Relaxed point defects in Bi7Ta3O18 (C2/m)

Each is one defect in a periodic cell, named by the atoms that it adds and removes. Nearby atoms may have rearranged, and its site needn't be the most stable one. Unless it was free, the lattice is the bulk crystal's, which may come from another functional.

V in place of one Bi atom (Bi27O72Ta12V, charge +1, atomic moments summing to 0.9 μB), relaxed in HSE06:
112
Lattice="0.4301 -7.6121 -6.6462 0.4301 7.6121 -6.6462 16.145 -3.8061 0.0061" pbc="T T T"
O 10.772 -2.291 -12.714
Bi 2.524 0.076 -12.369
O 4.62 0.188 -12.08
Bi 12.156 -3.827 -11.942
O 8.461 -1.503 -11.4
O 3.161 -2.146 -11.252
Bi 5.41 -1.766 -11.049
O 12.971 -1.62 -10.905
Ta 14.961 -5.73 -10.674
Ta 14.98 -1.904 -10.701
V 4.999 1.607 -10.702
O 14.59 -3.812 -10.311
Bi 8.809 -3.695 -10.194
O 6.603 -3.901 -10.068
O 0.705 -1.711 -10.078
O 16.776 -2.078 -9.969
O 11.274 -3.724 -9.933
O 6.01 0.111 -9.901
Bi 8.675 0.023 -9.815
O 10.864 -0.035 -9.77
O 2.862 0.039 -9.622
Ta 2.39 -1.854 -9.237
Ta 2.355 1.927 -9.171
O 4.476 -5.404 -9.014
O 4.491 -2.176 -9.04
O 2.199 -3.775 -8.881
Bi 12.052 1.901 -8.86
O 4.379 2.141 -8.934
O 2.145 3.822 -8.8
O 14.541 -5.995 -8.698
Bi 12.051 -1.873 -8.743
O 14.366 -1.599 -8.705
O 14.37 1.599 -8.703
Bi 11.53 -5.591 -8.62
O 9.271 -5.331 -8.619
O 8.795 -2.173 -8.624
O 8.9 2.263 -8.464
Bi 5.653 -3.804 -7.966
Bi 5.687 3.838 -7.914
Bi 5.233 -0.023 -7.795
Bi 14.928 -3.872 -7.592
O 12.844 -3.767 -7.571
O 6.828 -6.095 -7.359
O 2.024 -1.458 -7.429
O 2.227 6.162 -7.359
O 2.234 -5.992 -7.35
O 2.1 1.517 -7.345
Bi 14.759 -7.569 -7.236
Bi 14.795 -0.009 -7.186
O 12.672 -7.726 -7.139
O 12.724 0.034 -7.105
O 9.039 -7.656 -6.997
O 6.601 -1.561 -6.974
O 6.48 1.618 -7.032
O 8.911 0.027 -6.901
Ta 8.584 -5.71 -6.688
Ta 8.542 -1.899 -6.66
Ta 8.452 1.911 -6.613
O 10.645 -5.408 -6.451
O 8.167 -3.833 -6.409
O 4.133 -3.436 -6.36
O 10.502 -2.263 -6.422
O 7.919 3.82 -6.368
O 4.408 3.857 -6.259
Bi 2.156 -3.874 -6.097
Bi 2.31 3.833 -6.033
O 14.839 -9.928 -5.887
O 14.808 -5.359 -5.899
O 14.89 -2.28 -5.89
O 10.211 2.261 -5.852
O 14.874 2.269 -5.915
Bi 2.027 0.047 -5.657
O 4.124 -0.168 -5.579
Bi 11.761 -3.75 -5.446
Bi 11.287 -7.646 -5.303
Bi 11.355 0.047 -5.265
O 8.541 -6.072 -4.807
O 8.378 -1.636 -4.711
O 7.739 1.524 -4.7
O 2.575 -2.219 -4.556
Bi 4.772 -2.034 -4.634
O 2.527 2.212 -4.599
O 2.702 -5.373 -4.52
Bi 5.492 1.819 -4.476
O 14.809 -7.616 -4.417
O 14.831 -0.008 -4.442
O 5.644 -4.818 -4.338
O 12.596 1.607 -4.349
O 12.535 -6.023 -4.218
O 12.542 -1.613 -4.244
Ta 14.587 -5.711 -4.027
Ta 14.632 -1.914 -4.04
O 14.161 -3.811 -3.689
Bi 8.436 -3.854 -3.459
O 10.563 -3.916 -3.468
O 16.356 -5.531 -3.297
O 16.354 -2.087 -3.255
O 5.783 -0.019 -3.27
Bi 8.244 -0.141 -3.11
O 10.479 0.049 -3.119
O 2.39 0.018 -2.955
Ta 2.005 -1.882 -2.553
Ta 2.082 1.955 -2.636
O 3.992 -2.233 -2.402
Bi 11.688 -1.793 -2.135
O 13.923 -1.55 -2.084
O 8.496 -2.278 -1.912
Bi 4.895 0.029 -1.293
O 12.427 -3.804 -1.093
Bi 14.515 -3.851 -0.878
O 6.142 -1.612 -0.536
Ta 8.076 -1.902 -0.002

V in place of one Bi atom (Bi27O72Ta12V, atomic moments summing to 1.6 μB), loosely relaxed in HSE06:
112
Lattice="0.4301 -7.6121 -6.6462 0.4301 7.6121 -6.6462 16.145 -3.8061 0.0061" pbc="T T T"
O 11.02 -2.227 -13.044
Bi 2.305 -0.015 -12.336
Bi 12.253 -3.807 -12.096
O 4.4 0.028 -12.084
O 8.825 -1.504 -11.544
O 3 -2.174 -11.15
Bi 5.249 -1.858 -10.961
O 12.939 -1.574 -10.899
V 4.823 1.524 -10.876
Ta 14.937 -5.701 -10.676
Ta 14.958 -1.875 -10.669
O 14.552 -3.784 -10.275
Bi 8.835 -3.74 -10.182
O 11.206 -3.759 -10.058
O 5.912 0.117 -9.996
O 16.77 -5.489 -9.942
O 16.741 -2.08 -9.901
Bi 8.718 0.086 -9.888
O 10.859 0.029 -9.785
O 6.602 -3.748 -9.742
O 2.792 0.008 -9.473
Ta 2.34 -1.891 -9.164
Ta 2.34 1.915 -9.136
O 4.385 2.19 -9.053
O 4.391 -5.48 -8.956
O 4.378 -2.176 -8.972
Bi 11.873 -1.901 -8.852
O 2.124 -3.816 -8.816
Bi 11.987 1.945 -8.835
O 14.418 -5.969 -8.688
Bi 11.706 -5.613 -8.736
O 9.305 -5.371 -8.746
O 9.189 -2.191 -8.693
O 14.334 -1.59 -8.698
O 14.331 1.624 -8.697
O 8.995 2.219 -8.731
O 2.128 3.806 -8.742
Bi 5.304 0.019 -7.883
Bi 5.74 3.796 -7.856
Bi 5.764 -3.832 -7.831
O 12.792 -3.781 -7.682
O 6.846 -6.001 -7.566
Bi 14.877 -3.808 -7.614
O 6.716 -1.603 -7.407
Bi 14.741 -7.582 -7.269
O 2.013 -6.133 -7.338
O 2.073 -1.561 -7.29
O 2.062 1.531 -7.286
O 6.682 1.593 -7.267
O 2.099 6.069 -7.306
O 9.082 -7.598 -7.156
Bi 14.743 -0.007 -7.242
O 12.666 -7.576 -7.107
O 9.021 0.018 -7.117
O 12.687 0.024 -7.109
Ta 8.651 -5.694 -6.792
Ta 8.593 -1.865 -6.773
Ta 8.595 1.922 -6.754
O 8.051 -3.807 -6.659
O 8.094 3.836 -6.584
O 10.6 -5.309 -6.479
O 10.494 2.308 -6.359
O 10.46 -2.272 -6.261
Bi 2.213 -3.807 -6.04
Bi 2.171 3.819 -5.998
O 4.226 3.795 -6.005
O 14.794 -9.906 -5.859
O 14.797 -5.278 -5.868
O 14.775 -2.266 -5.888
O 14.841 2.337 -5.864
Bi 1.995 -0.017 -5.652
O 4.078 0.072 -5.546
Bi 11.327 -7.603 -5.364
Bi 11.838 -3.748 -5.426
Bi 11.353 0.025 -5.323
O 5.214 -5.001 -5.109
O 8.438 -6.101 -4.953
O 8.155 -1.503 -4.914
O 8.254 1.534 -4.89
O 2.526 -5.498 -4.521
O 2.59 -2.267 -4.489
O 2.59 2.183 -4.504
O 14.795 -7.595 -4.371
O 14.832 0.019 -4.388
Bi 4.812 1.856 -4.377
O 12.526 -5.993 -4.262
O 12.53 -1.573 -4.279
O 12.544 1.609 -4.301
Bi 4.98 -1.976 -4.219
Ta 14.542 -5.694 -4.038
Ta 14.515 -1.869 -4.028
Bi 8.399 -3.765 -3.559
O 14.13 -3.788 -3.641
O 10.824 -3.795 -3.387
O 16.326 -5.519 -3.272
O 16.349 -2.11 -3.34
O 5.573 -0.093 -3.276
Bi 8.249 0.029 -3.269
O 10.41 -0.007 -3.175
O 6.32 -3.308 -3.069
O 2.359 -0.02 -2.894
Ta 1.939 -1.897 -2.532
Ta 1.909 1.889 -2.526
O 3.968 -2.184 -2.29
O 8.864 -2.22 -2.06
Bi 11.283 -1.942 -2.122
O 14.001 -1.594 -2.046
Bi 4.925 0.048 -1.209
O 12.392 -3.798 -1.015
Bi 14.471 -3.747 -0.943
O 6.325 -1.544 -0.636
Ta 8.189 -1.866 -0.11

V in place of one Bi atom (Bi27O72Ta12V, charge -1, atomic moments summing to 0.9 μB), loosely relaxed in HSE06:
112
Lattice="0.4301 -7.6121 -6.6462 0.4301 7.6121 -6.6462 16.145 -3.8061 0.0061" pbc="T T T"
O 11.017 -2.249 -13.038
Bi 2.379 0.051 -12.361
Bi 12.231 -3.824 -12.06
O 4.469 0.015 -12.136
O 8.798 -1.541 -11.519
O 3.029 -2.204 -11.165
Bi 5.301 -1.92 -10.956
O 12.92 -1.59 -10.879
V 4.915 1.477 -10.891
Ta 14.902 -5.71 -10.669
Ta 14.947 -1.883 -10.653
O 14.536 -3.789 -10.256
Bi 8.771 -3.755 -10.167
O 16.764 -5.469 -9.995
O 11.152 -3.755 -10.049
O 16.761 -2.083 -9.962
O 5.948 0.056 -9.971
Bi 8.705 0.089 -9.856
O 6.502 -3.726 -9.807
O 10.85 0.005 -9.746
O 2.824 0.005 -9.55
Ta 2.321 -1.874 -9.227
Ta 2.371 1.93 -9.212
O 4.431 2.166 -9.068
O 4.384 -5.448 -8.965
O 4.376 -2.209 -8.966
O 2.086 -3.802 -8.872
Bi 11.835 -1.918 -8.853
Bi 12.005 1.925 -8.823
O 2.155 3.814 -8.828
O 14.455 -5.982 -8.681
Bi 11.653 -5.644 -8.673
O 9.276 -5.377 -8.717
O 9.133 -2.211 -8.671
O 14.352 -1.596 -8.687
O 14.317 1.609 -8.696
O 8.921 2.204 -8.712
Bi 5.285 0.017 -7.854
Bi 5.733 3.797 -7.911
Bi 5.541 -3.808 -7.812
O 12.781 -3.806 -7.677
Bi 14.866 -3.815 -7.609
O 6.868 -6.081 -7.517
O 2.029 -6.13 -7.392
O 2.072 -1.513 -7.358
O 2.098 1.537 -7.362
O 6.688 -1.61 -7.297
O 2.122 6.078 -7.343
Bi 14.755 -7.586 -7.233
Bi 14.735 -0.028 -7.209
O 6.649 1.575 -7.207
O 9.121 -7.629 -7.123
O 12.646 -7.549 -7.105
O 9.002 0.009 -7.098
O 12.674 0.028 -7.094
Ta 8.616 -5.709 -6.775
Ta 8.573 -1.89 -6.754
Ta 8.571 1.907 -6.732
O 8.085 3.825 -6.555
O 10.631 -5.353 -6.487
O 8.155 -3.824 -6.543
O 10.5 -2.247 -6.304
O 10.462 2.299 -6.329
Bi 2.33 -3.749 -6.18
Bi 2.201 3.838 -6.037
O 4.257 3.811 -6.048
O 14.734 -9.911 -5.855
O 14.766 -5.28 -5.862
O 14.729 -2.256 -5.895
O 14.792 2.334 -5.863
Bi 2.017 -0.011 -5.701
O 4.098 0.093 -5.595
Bi 11.311 -7.594 -5.367
Bi 11.824 -3.751 -5.429
Bi 11.329 0.003 -5.31
O 5.442 -5.12 -5.042
O 8.486 -6.131 -4.924
O 8.236 -1.518 -4.873
O 8.216 1.521 -4.857
O 2.632 -5.519 -4.557
O 2.614 -2.162 -4.525
O 2.612 2.212 -4.533
O 14.753 -7.599 -4.364
O 14.813 0.015 -4.394
Bi 4.839 1.878 -4.386
Bi 4.928 -1.955 -4.29
O 12.509 -1.571 -4.263
O 12.521 1.597 -4.286
O 12.503 -5.993 -4.249
Ta 14.534 -5.696 -4.03
Ta 14.484 -1.875 -4.011
Bi 8.36 -3.781 -3.576
O 14.105 -3.791 -3.639
O 10.798 -3.802 -3.382
O 16.349 -2.124 -3.397
O 16.314 -5.51 -3.283
O 5.559 -0.073 -3.302
Bi 8.22 0.005 -3.247
O 6.315 -3.252 -3.099
O 10.383 -0.02 -3.147
O 2.369 0.001 -2.926
Ta 1.945 -1.88 -2.571
Ta 1.894 1.902 -2.578
O 3.971 -2.186 -2.308
Bi 11.196 -1.974 -2.092
O 8.866 -2.254 -2.044
O 14.052 -1.589 -2.038
Bi 4.911 0.023 -1.214
O 12.374 -3.811 -1.004
Bi 14.456 -3.747 -0.911
O 6.33 -1.546 -0.634
Ta 8.182 -1.875 -0.082

V in place of one Bi atom (Bi27O72Ta12V, charge -2, atomic moments summing to 1.6 μB), loosely relaxed in HSE06:
112
Lattice="0.4301 -7.6121 -6.6462 0.4301 7.6121 -6.6462 16.145 -3.8061 0.0061" pbc="T T T"
O 10.985 -2.261 -13.007
Bi 2.44 0.056 -12.375
O 4.53 0.073 -12.174
Bi 12.228 -3.823 -12.045
O 8.777 -1.549 -11.502
O 3.101 -2.167 -11.233
Bi 5.371 -1.996 -10.961
O 12.901 -1.591 -10.863
V 4.945 1.531 -10.911
Ta 14.9 -5.71 -10.655
Ta 14.94 -1.89 -10.645
O 14.51 -3.795 -10.256
O 16.773 -5.469 -10.056
Bi 8.766 -3.754 -10.142
O 11.161 -3.758 -10.029
O 16.752 -2.132 -10.023
O 6.043 0.225 -9.957
Bi 8.671 0.096 -9.845
O 6.543 -3.73 -9.732
O 10.848 0.005 -9.736
O 2.836 0.005 -9.629
Ta 2.346 -1.872 -9.292
Ta 2.364 1.937 -9.264
O 4.395 2.191 -9.086
O 4.381 -5.414 -8.951
O 2.081 -3.8 -8.953
O 4.379 -2.243 -8.976
O 2.063 3.819 -8.984
Bi 11.829 -1.908 -8.841
Bi 12.004 1.907 -8.81
O 14.477 -5.992 -8.679
Bi 11.642 -5.644 -8.673
O 9.268 -5.373 -8.697
O 14.37 -1.598 -8.682
O 14.325 1.609 -8.694
O 8.93 2.187 -8.698
O 9.145 -2.222 -8.647
Bi 5.29 0.041 -7.903
Bi 5.493 -3.816 -7.771
Bi 5.699 3.792 -7.842
O 12.775 -3.81 -7.668
Bi 14.859 -3.809 -7.585
O 2.038 -6.124 -7.451
O 6.851 -6.096 -7.5
O 2.088 -1.512 -7.432
O 2.089 1.518 -7.436
O 2.101 6.117 -7.423
O 6.693 -1.585 -7.314
Bi 14.744 -7.591 -7.215
Bi 14.749 -0.035 -7.165
O 6.624 1.61 -7.2
O 9.09 -7.636 -7.111
O 12.637 -7.558 -7.092
O 8.982 0.011 -7.074
O 12.674 0.031 -7.079
Ta 8.596 -5.708 -6.763
Ta 8.551 -1.892 -6.743
Ta 8.559 1.907 -6.714
O 8.053 3.821 -6.569
O 10.609 -5.36 -6.466
O 8.139 -3.826 -6.527
O 10.48 -2.241 -6.272
O 10.436 2.311 -6.301
Bi 2.324 -3.734 -6.232
Bi 2.237 3.835 -6.105
O 14.695 -9.91 -5.858
O 14.721 -5.29 -5.868
O 14.687 -2.25 -5.898
O 14.743 2.324 -5.868
Bi 2.086 -0.01 -5.719
O 4.162 0.075 -5.64
O 4.641 3.795 -5.582
Bi 11.292 -7.598 -5.352
Bi 11.807 -3.75 -5.416
Bi 11.327 0 -5.293
O 5.428 -5.008 -5.057
O 8.459 -6.134 -4.91
O 8.189 -1.532 -4.859
O 8.18 1.518 -4.849
O 2.638 -5.505 -4.607
O 2.629 -2.15 -4.585
O 2.671 2.185 -4.585
O 14.745 -7.602 -4.359
O 14.755 0.011 -4.399
Bi 4.903 1.935 -4.384
Bi 4.964 -1.993 -4.265
O 12.497 1.607 -4.261
O 12.482 -6 -4.237
O 12.481 -1.586 -4.235
Ta 14.52 -5.697 -4.025
Ta 14.486 -1.882 -3.996
O 14.074 -3.791 -3.645
Bi 8.349 -3.793 -3.543
O 10.778 -3.807 -3.371
O 16.349 -2.129 -3.442
O 16.302 -5.464 -3.34
O 5.65 -0.219 -3.247
Bi 8.196 -0.011 -3.236
O 10.383 -0.025 -3.137
O 6.314 -3.296 -2.999
O 2.384 0.01 -3.002
Ta 1.935 -1.874 -2.624
Ta 1.913 1.906 -2.628
O 3.931 -2.215 -2.324
Bi 11.2 -1.971 -2.102
O 8.849 -2.248 -2.034
O 14.059 -1.585 -2.039
Bi 4.905 -0.004 -1.219
O 12.37 -3.813 -1.003
Bi 14.45 -3.767 -0.888
O 6.285 -1.571 -0.566
Ta 8.165 -1.88 -0.064

Mo in place of one Ta atom (Bi28MoO72Ta11, charge +1), loosely relaxed in HSE06:
112
Lattice="0.4301 -7.6121 -6.6462 0.4301 7.6121 -6.6462 16.145 -3.8061 0.0061" pbc="T T T"
O 10.856 -2.205 -12.812
Bi 2.474 0 -12.332
O 4.554 -0.005 -12.215
Bi 12.174 -3.804 -12.092
O 8.542 -1.569 -11.378
O 3.056 -2.196 -11.185
Bi 5.385 -1.879 -11.031
O 13 -1.592 -10.936
Ta 15.024 -5.705 -10.733
Ta 15.028 -1.899 -10.735
O 14.611 -3.8 -10.364
O 6.551 -3.793 -10.054
Bi 8.755 -3.776 -10.137
O 16.786 -5.529 -9.958
O 11.315 -3.8 -10.029
O 0.649 1.725 -9.977
O 6.121 -0.004 -9.905
O 10.884 -0.012 -9.881
Bi 8.677 -0.024 -9.799
O 2.823 -0.004 -9.572
Ta 2.409 -1.905 -9.199
Ta 2.414 1.901 -9.203
O 4.438 -5.415 -9.008
O 4.434 -2.21 -8.998
O 4.436 2.201 -9.006
Bi 12.051 -5.686 -8.908
Bi 12.049 -1.927 -8.902
Bi 12.041 1.923 -8.899
O 2.159 -3.807 -8.833
O 2.171 3.805 -8.834
O 14.367 -5.996 -8.742
O 14.378 -1.609 -8.75
O 14.374 1.616 -8.739
O 8.893 -2.24 -8.552
O 8.906 2.254 -8.55
O 8.892 -5.34 -8.446
Bi 5.71 -3.788 -7.895
Bi 5.705 3.796 -7.893
Bi 5.261 -0.002 -7.842
O 12.882 -3.8 -7.719
Bi 14.962 -3.804 -7.601
O 2.137 -6.091 -7.356
O 2.134 1.519 -7.357
O 2.129 6.086 -7.352
Bi 14.789 -7.615 -7.27
O 2.137 -1.528 -7.35
Bi 14.793 0.001 -7.271
O 12.734 -7.617 -7.136
O 6.675 -6.052 -7.113
O 6.58 -1.595 -7.119
O 12.738 0 -7.141
O 6.591 1.569 -7.115
O 8.959 -7.56 -6.903
O 8.968 -0.011 -6.916
Mo 8.503 -5.711 -6.643
Ta 8.497 -1.905 -6.637
Ta 8.502 1.9 -6.643
O 8.038 -3.853 -6.378
O 8.038 3.817 -6.367
O 10.317 -5.358 -6.163
O 4.272 -3.802 -6.151
O 10.412 2.24 -6.171
O 10.385 -2.255 -6.148
O 4.266 3.806 -6.148
Bi 2.218 -3.804 -6.017
Bi 2.212 3.807 -6.017
O 14.868 -9.887 -5.939
O 14.869 -5.326 -5.932
O 14.876 -2.279 -5.936
O 14.872 2.287 -5.932
Bi 2.046 0.001 -5.678
O 4.127 -0.001 -5.559
Bi 11.297 -7.636 -5.389
Bi 11.732 -3.795 -5.424
Bi 11.297 0.008 -5.396
O 8.098 -6.072 -4.832
O 8.063 -1.549 -4.738
O 8.097 1.554 -4.736
O 14.846 -7.609 -4.456
O 2.638 -5.421 -4.547
O 2.634 -2.201 -4.535
O 14.834 0.002 -4.454
O 2.631 2.191 -4.549
Bi 4.961 -5.731 -4.383
Bi 4.969 -1.886 -4.381
Bi 4.965 1.884 -4.39
O 12.568 -6.001 -4.28
O 12.564 -1.637 -4.303
O 12.57 1.608 -4.283
Ta 14.588 -5.707 -4.086
Ta 14.596 -1.902 -4.087
O 14.185 -3.804 -3.713
Bi 8.338 -3.801 -3.464
O 6.111 -3.809 -3.403
O 10.876 -3.806 -3.378
O 16.357 -5.529 -3.313
O 5.7 0.002 -3.262
O 0.218 1.724 -3.328
Bi 8.234 -0.008 -3.181
O 10.464 0.003 -3.24
O 2.391 -0.001 -2.928
Ta 1.978 -1.902 -2.555
Ta 1.987 1.903 -2.556
O 4.011 -2.168 -2.338
Bi 11.604 -1.918 -2.26
O 13.941 -1.604 -2.107
O 8.511 -2.256 -1.9
Bi 4.841 -0.008 -1.215
O 12.448 -3.804 -1.083
Bi 14.529 -3.805 -0.965
O 6.191 -1.547 -0.49
Ta 8.074 -1.907 -0.003

Mo in place of one Ta atom (Bi28MoO72Ta11, atomic moments summing to 0.9 μB), loosely relaxed in HSE06:
112
Lattice="0.4301 -7.6121 -6.6462 0.4301 7.6121 -6.6462 16.145 -3.8061 0.0061" pbc="T T T"
O 10.913 -2.311 -12.994
Bi 2.39 -0.018 -12.316
O 4.475 -0.026 -12.163
Bi 12.234 -3.801 -12.041
O 8.705 -1.555 -11.473
O 3.024 -2.21 -11.144
Bi 5.287 -1.882 -11.017
O 12.983 -1.601 -10.914
Ta 14.927 -5.74 -10.658
Ta 14.993 -1.91 -10.698
Bi 8.785 -3.77 -10.26
O 14.579 -3.819 -10.281
O 6.529 -3.861 -9.995
O 11.157 -3.784 -10.031
O 0.646 -1.715 -9.965
O 16.765 -2.092 -9.899
O 6.049 -0.025 -9.914
Bi 8.718 -0.172 -9.724
O 10.864 0.013 -9.738
O 2.797 0.002 -9.494
Ta 2.347 -1.899 -9.172
Ta 2.364 1.896 -9.151
O 4.405 -5.415 -8.976
O 4.409 -2.167 -8.968
O 4.396 2.19 -8.977
O 2.146 -3.81 -8.757
Bi 12.067 -1.848 -8.776
O 2.146 3.806 -8.762
O 14.481 -6.002 -8.667
Bi 11.528 -5.568 -8.659
O 9.234 -5.356 -8.652
O 8.92 -2.167 -8.73
O 14.344 -1.583 -8.705
O 14.488 1.606 -8.663
Bi 11.526 2.054 -8.691
O 9.228 2.278 -8.669
Bi 5.723 -3.807 -7.892
Bi 5.288 -0.025 -7.87
Bi 5.705 3.842 -7.887
Bi 14.909 -3.92 -7.589
O 12.829 -3.77 -7.626
O 6.754 -6.009 -7.379
O 2.1 -6.076 -7.286
O 2.064 -1.535 -7.304
O 2.092 1.534 -7.288
O 6.752 1.551 -7.335
O 2.059 6.075 -7.308
Bi 14.76 -7.598 -7.225
O 6.665 -1.563 -7.183
Bi 14.767 0.003 -7.225
O 12.691 -7.688 -7.08
O 9.013 -7.648 -7.146
O 12.7 -0.087 -7.081
O 9.037 -0.019 -7.137
Mo 8.555 -5.733 -6.733
Ta 8.576 -1.918 -6.704
Ta 8.56 1.887 -6.722
O 8.101 -3.804 -6.565
O 8.107 3.782 -6.498
O 10.637 -5.398 -6.447
O 10.495 -2.296 -6.381
O 10.583 2.227 -6.416
O 4.218 -3.846 -6.103
O 4.206 3.788 -6.121
Bi 2.164 -3.825 -6.013
Bi 2.155 3.797 -6.012
O 14.864 -9.948 -5.856
O 14.815 -5.351 -5.877
O 14.865 -2.338 -5.852
O 14.847 2.265 -5.876
Bi 1.96 -0.009 -5.673
O 4.042 -0.02 -5.52
Bi 11.797 -3.796 -5.43
Bi 11.341 -7.563 -5.321
Bi 11.354 0.027 -5.314
O 8.429 -6.078 -5.028
O 8.352 1.508 -4.872
O 8.295 -1.54 -4.827
O 2.577 -5.421 -4.494
O 2.606 -2.217 -4.489
O 2.579 2.195 -4.494
O 14.844 -7.624 -4.388
Bi 4.858 -1.888 -4.373
O 14.853 -0.016 -4.386
O 12.555 -6.042 -4.289
Bi 4.85 -5.71 -4.34
O 12.553 -1.595 -4.261
O 12.577 1.571 -4.328
Bi 4.855 1.895 -4.35
Ta 14.488 -5.739 -4.004
Ta 14.571 -1.912 -4.046
O 14.149 -3.82 -3.63
Bi 8.361 -3.736 -3.559
O 6.08 -3.838 -3.354
O 10.723 -3.782 -3.39
O 0.215 -1.712 -3.327
O 5.615 -0.018 -3.279
O 16.34 -2.099 -3.25
Bi 8.279 -0.032 -3.168
O 10.439 0.021 -3.096
O 2.378 0 -2.843
Ta 1.911 -1.898 -2.53
Ta 1.942 1.896 -2.502
O 3.99 -2.171 -2.307
O 8.488 -2.216 -2.055
Bi 11.634 -1.847 -2.137
O 13.908 -1.576 -2.06
Bi 4.888 -0.03 -1.223
O 12.391 -3.779 -0.985
Bi 14.474 -3.918 -0.939
O 6.213 -1.608 -0.529
Ta 8.178 -1.887 -0.09

Mo in place of one Ta atom (Bi28MoO72Ta11, charge -1, atomic moments summing to 1.9 μB), relaxed in HSE06:
112
Lattice="0.4301 -7.6121 -6.6462 0.4301 7.6121 -6.6462 16.145 -3.8061 0.0061" pbc="T T T"
O 10.905 -2.333 -12.939
Bi 2.408 -0.02 -12.318
O 4.484 -0.032 -12.18
Bi 12.238 -3.813 -12.033
O 8.638 -1.577 -11.459
O 3.035 -2.213 -11.155
Bi 5.303 -1.877 -11.011
O 12.985 -1.608 -10.912
Ta 14.927 -5.751 -10.662
Ta 14.983 -1.914 -10.694
O 14.587 -3.828 -10.27
Bi 8.785 -3.725 -10.241
O 6.521 -3.856 -9.981
O 11.175 -3.774 -10.031
O 0.663 -1.718 -9.983
O 16.76 -2.093 -9.892
Bi 8.681 -0.055 -9.865
O 6.046 -0.01 -9.93
O 10.861 0.029 -9.771
O 2.794 0.005 -9.509
Ta 2.359 -1.897 -9.182
Ta 2.367 1.9 -9.161
O 4.409 -5.413 -8.974
O 4.414 -2.157 -8.976
O 4.393 2.193 -8.99
O 2.148 -3.808 -8.76
Bi 12.019 -1.854 -8.781
O 2.141 3.808 -8.77
O 14.512 -6.011 -8.669
Bi 11.474 -5.577 -8.653
O 9.245 -5.346 -8.663
O 8.946 -2.186 -8.703
O 14.332 -1.592 -8.704
O 14.506 1.597 -8.667
Bi 11.498 2.045 -8.699
O 9.236 2.292 -8.656
Bi 5.76 -3.805 -7.865
Bi 5.29 -0.016 -7.883
Bi 5.734 3.846 -7.884
Bi 14.9 -3.923 -7.61
O 12.821 -3.769 -7.636
O 6.749 1.553 -7.352
O 2.104 -6.075 -7.292
O 6.73 -6.005 -7.346
O 2.065 -1.531 -7.313
O 2.098 1.537 -7.295
O 2.057 6.075 -7.318
Bi 14.758 -7.606 -7.225
O 6.663 -1.541 -7.19
Bi 14.758 -0.012 -7.233
O 9.046 -7.685 -7.055
O 12.688 -7.696 -7.099
O 12.689 -0.082 -7.087
O 9.066 0.003 -7.094
Mo 8.554 -5.734 -6.713
Ta 8.576 -1.918 -6.728
Ta 8.556 1.869 -6.7
O 8.057 -3.75 -6.48
O 8.075 3.768 -6.489
O 10.628 -5.405 -6.419
O 10.521 -2.285 -6.383
O 10.574 2.221 -6.377
O 4.224 -3.837 -6.102
O 4.224 3.793 -6.131
Bi 2.173 -3.821 -6.024
Bi 2.175 3.798 -6.021
O 14.86 -9.957 -5.851
O 14.815 -5.357 -5.884
O 14.865 -2.342 -5.852
O 14.857 2.264 -5.877
Bi 1.978 -0.007 -5.679
O 4.054 -0.014 -5.526
Bi 11.801 -3.792 -5.438
Bi 11.319 -7.568 -5.333
Bi 11.329 0.021 -5.33
O 8.309 1.497 -4.857
O 8.368 -6.046 -4.841
O 8.324 -1.516 -4.823
O 2.565 -5.416 -4.506
O 2.608 -2.211 -4.505
O 2.586 2.203 -4.499
O 14.852 -7.631 -4.386
Bi 4.861 -1.882 -4.37
O 14.865 -0.024 -4.385
O 12.565 -6.052 -4.295
Bi 4.857 -5.697 -4.342
O 12.559 -1.603 -4.257
O 12.592 1.556 -4.336
Bi 4.868 1.895 -4.334
Ta 14.485 -5.746 -4.012
Ta 14.577 -1.918 -4.046
Bi 8.354 -3.779 -3.626
O 14.157 -3.826 -3.628
O 6.066 -3.851 -3.376
O 10.728 -3.801 -3.409
O 16.348 -2.102 -3.253
O 0.226 -1.71 -3.343
O 5.618 -0.011 -3.278
Bi 8.274 -0.049 -3.169
O 10.442 0.017 -3.097
O 2.38 0.002 -2.853
Ta 1.917 -1.896 -2.539
Ta 1.954 1.899 -2.507
O 3.989 -2.178 -2.323
Bi 11.632 -1.854 -2.153
O 13.911 -1.581 -2.063
O 8.491 -2.232 -2.035
Bi 4.888 -0.022 -1.211
O 12.392 -3.782 -0.994
Bi 14.473 -3.927 -0.943
O 6.203 -1.615 -0.541
Ta 8.188 -1.901 -0.107
